Relaxed structures: Si0.3125Ge0.6875/Ge0.9375Sn0.0625 on Ge(001)

Each layer is strained to the substrate's lattice, and an alloy is one quasirandom cell.

A superlattice of the two layers (Ge80Si14Sn2), relaxed in r2SCAN:
96
Lattice="7.9903 0 0 0 7.9903 0 0 0 33.8262" pbc="T T T"
Ge 3.998 3.995 0.635
Ge 3.972 0.002 0.653
Si -0.001 3.997 0.654
Si 0.023 7.989 0.684
Si 1.98 0.005 2.022
Ge 6.012 0.003 2.032
Ge 1.973 3.991 2.028
Ge 6.02 3.993 2.036
Ge 2.013 1.966 3.434
Ge 1.991 6.025 3.402
Ge 6.001 5.998 3.442
Ge 5.978 1.993 3.462
Si 3.99 1.993 4.821
Ge 0.013 6.026 4.845
Ge 3.983 5.997 4.824
Ge 0.005 1.966 4.865
Ge 3.989 0.03 6.216
Ge 0.009 4.006 6.232
Ge 3.983 3.966 6.21
Si 0.006 7.981 6.238
Ge 1.968 0.003 7.632
Ge 5.991 4.019 7.63
Ge 6.02 7.965 7.607
Ge 1.996 3.991 7.655
Si 1.96 1.993 9.007
Ge 6.032 1.988 9.013
Si 2.016 5.997 8.999
Si 5.975 6.001 9.005
Ge 3.963 1.987 10.338
Si 3.99 6.003 10.315
Si 0.033 1.994 10.392
Ge 0.007 5.995 10.368
Si 0.033 0.025 11.733
Si 0.008 3.969 11.715
Ge 3.99 4.027 11.696
Ge 3.963 7.957 11.727
Ge 6.019 0.005 13.083
Ge 1.975 3.997 13.1
Ge 6.017 3.989 13.086
Si 1.974 7.988 13.099
Ge 2.022 1.968 14.498
Ge 5.968 1.992 14.515
Ge 1.98 6.022 14.486
Ge 6.009 5.996 14.49
Ge 0.001 1.988 15.907
Si 3.994 1.988 15.893
Ge 3.997 6.001 15.881
Ge 7.988 6.001 15.921
Ge 3.998 0.022 17.291
Ge 7.988 0.002 17.343
Ge 4 3.973 17.261
Ge 7.985 3.991 17.311
Ge 2.012 0.001 18.735
Ge 5.979 0.002 18.742
Ge 2.011 3.993 18.685
Ge 5.979 3.992 18.722
Ge 2.012 2.025 20.117
Ge 2.008 5.965 20.124
Ge 5.979 2.003 20.154
Ge 5.981 5.987 20.158
Ge 0.019 2.019 21.522
Ge 3.976 2.018 21.575
Ge 0.017 5.971 21.555
Ge 3.976 5.97 21.577
Ge 0.08 0.022 22.906
Ge 3.907 0 22.951
Ge 0.001 3.97 22.996
Ge 3.994 3.993 23.039
Ge 1.973 0.023 24.427
Sn 6.007 0.017 24.446
Ge 1.978 3.979 24.442
Ge 6.012 3.969 24.451
Ge 1.914 5.997 25.817
Ge 1.994 2.002 25.907
Ge 6.086 5.897 25.908
Ge 5.987 2.083 25.997
Ge 0.017 2.018 27.369
Ge 3.972 2.023 27.391
Ge 0.027 5.973 27.359
Sn 3.977 5.978 27.373
Ge 0.003 0.002 28.77
Ge 0.027 3.995 28.812
Ge 3.995 0.089 28.871
Ge 3.972 3.916 28.915
Ge 1.971 0.019 30.243
Ge 6.022 0.019 30.239
Ge 1.97 3.977 30.291
Ge 6.023 3.979 30.255
Ge 1.961 1.987 31.696
Ge 6.031 1.991 31.687
Ge 1.982 6.003 31.662
Ge 6.009 6.001 31.655
Ge 3.996 1.991 33.055
Ge 0.002 6.002 33.12
Ge 3.995 6.001 33.052
Ge 0.001 1.989 33.151
